Relaxed crystal structures

TlI (Pm-3m), relaxed in r2SCAN+rVV10:
{"group": "Pm-3m", "cell": {"a": 4.186}, "sites": [["Tl", "1a", 0, 0, 0], ["I", "1b", 0.5, 0.5, 0.5]]}

TlBr (Pm-3m), relaxed in r2SCAN+rVV10:
{"group": "Pm-3m", "cell": {"a": 3.946}, "sites": [["Tl", "1a", 0, 0, 0], ["Br", "1b", 0.5, 0.5, 0.5]]}

InI (Pm-3m), relaxed in r2SCAN+rVV10:
{"group": "Pm-3m", "cell": {"a": 4.161}, "sites": [["In", "1a", 0, 0, 0], ["I", "1b", 0.5, 0.5, 0.5]]}

CsI (Pm-3m), relaxed in r2SCAN+rVV10:
{"group": "Pm-3m", "cell": {"a": 4.536}, "sites": [["Cs", "1a", 0, 0, 0], ["I", "1b", 0.5, 0.5, 0.5]]}
